Relaxed crystal structures

Bi3WO7 (C2), relaxed in r2SCAN+U:
{"group": "C2", "cell": {"a": 7.762, "b": 11.046, "c": 7.621, "beta": 91.01}, "sites": [["Bi", "4c", 0.0474, 0, 0.2488], ["Bi", "4c", 0.2338, 0.26, 0.0205], ["Bi", "4c", 0.2386, 0.7418, 0.4927], ["W", "4c", 0.0055, 0.4909, 0.2504], ["O", "2a", 0, 0.1515, 0], ["O", "2a", 0, 0.4211, 0], ["O", "2a", 0, 0.891, 0], ["O", "2b", 0, 0.1589, 0.5], ["O", "2b", 0, 0.5284, 0.5], ["O", "2b", 0, 0.8774, 0.5], ["O", "4c", 0.1587, 0.6077, 0.1958], ["O", "4c", 0.1646, 0.3529, 0.2881], ["O", "4c", 0.202, 0.61, 0.7779], ["O", "4c", 0.2058, 0.3786, 0.7202]]}

Y2W2O7 (C2/m), relaxed in r2SCAN+U:
{"group": "C2/m", "cell": {"a": 12.416, "b": 7.274, "c": 7.307, "beta": 123.97}, "sites": [["Y", "2a", 0, 0, 0], ["Y", "2c", 0, 0, 0.5], ["Y", "4e", 0.25, 0.25, 0], ["W", "2b", 0, 0.5, 0], ["W", "2d", 0, 0.5, 0.5], ["W", "4f", 0.25, 0.25, 0.5], ["O", "4i", 0.1243, 0, 0.8749], ["O", "4i", 0.1628, 0, 0.3929], ["O", "4i", 0.4094, 0, 0.1522], ["O", "8j", 0.1199, 0.2929, 0.1621], ["O", "8j", 0.1309, 0.2753, 0.6039]]}

Li7W5O16 (P1), relaxed in r2SCAN+U:
{"group": "P1", "cell": {"a": 5.919, "b": 5.897, "c": 9.767, "alpha": 90.95, "beta": 88.95, "gamma": 120.8}, "sites": [["Li", "1a", 0, 0, 0], ["Li", "1a", 0.0087, 0.5069, 0.1898], ["Li", "1a", 0.1784, 0.3143, 0.5199], ["Li", "1a", 0.2741, 0.2503, 0.2638], ["Li", "1a", 0.3404, 0.171, 0.7864], ["Li", "1a", 0.5188, 0.5126, 0.0013], ["Li", "1a", 0.6618, 0.8359, 0.7045], ["W", "1a", 0.0137, 0.5, 0.7928], ["W", "1a", 0.1543, 0.7942, 0.5024], ["W", "1a", 0.5122, 0.9967, 0.0231], ["W", "1a", 0.6985, 0.3369, 0.5031], ["W", "1a", 0.7022, 0.8249, 0.2711], ["O", "1a", 0.0328, 0.4798, 0.3856], ["O", "1a", 0.0184, 0.9784, 0.3874], ["O", "1a", 0.1592, 0.3369, 0.8681], ["O", "1a", 0.1703, 0.8177, 0.8848], ["O", "1a", 0.2852, 0.6514, 0.6435], ["O", "1a", 0.3483, 0.1478, 0.5993], ["O", "1a", 0.345, 0.1683, 0.089], ["O", "1a", 0.3772, 0.7018, 0.1514], ["O", "1a", 0.5313, -0.0136, 0.4005], ["O", "1a", 0.5566, 0.5022, 0.3958], ["O", "1a", 0.6498, 0.854, 0.9026], ["O", "1a", 0.6867, 0.3336, 0.8786], ["O", "1a", 0.8139, 0.1371, 0.1481], ["O", "1a", 0.8205, 0.6826, 0.1486], ["O", "1a", 0.8447, 0.216, 0.6364], ["O", "1a", 0.8495, 0.652, 0.6465]]}

WO2F (C2/c), relaxed in r2SCAN+U:
{"group": "C2/c", "cell": {"a": 9.743, "b": 5.394, "c": 5.4, "beta": 123.5}, "sites": [["W", "4c", 0.25, 0.25, 0], ["O", "8f", 0.2427, 0.0094, 0.7514], ["F", "4e", 0, 0.7282, 0.25]]}

WO(PO4) (Pna21), relaxed in r2SCAN+U:
{"group": "Pna2_1", "cell": {"a": 11.301, "b": 6.602, "c": 5.256}, "sites": [["W", "4a", 0.0614, 0.1677, 0], ["P", "4a", 0.1558, 0.47, 0.4925], ["O", "4a", 0.0073, 0.0212, 0.3052], ["O", "4a", 0.0868, 0.667, 0.5157], ["O", "4a", 0.119, 0.3219, 0.7007], ["O", "4a", 0.1328, 0.3709, 0.2321], ["O", "4a", 0.213, 0.0133, 1.0199]]}

AlWO4 (C2/m), relaxed in r2SCAN+U:
{"group": "C2/m", "cell": {"a": 9.115, "b": 5.726, "c": 4.562, "beta": 92.34}, "sites": [["W", "4g", 0, 0.728, 0], ["Al", "4i", 0.2393, 0, 0.5107], ["O", "8j", 0.1506, 0.2544, 0.3027], ["O", "4i", 0.385, 0, 0.2221], ["O", "4i", 0.0972, 0, 0.8007]]}
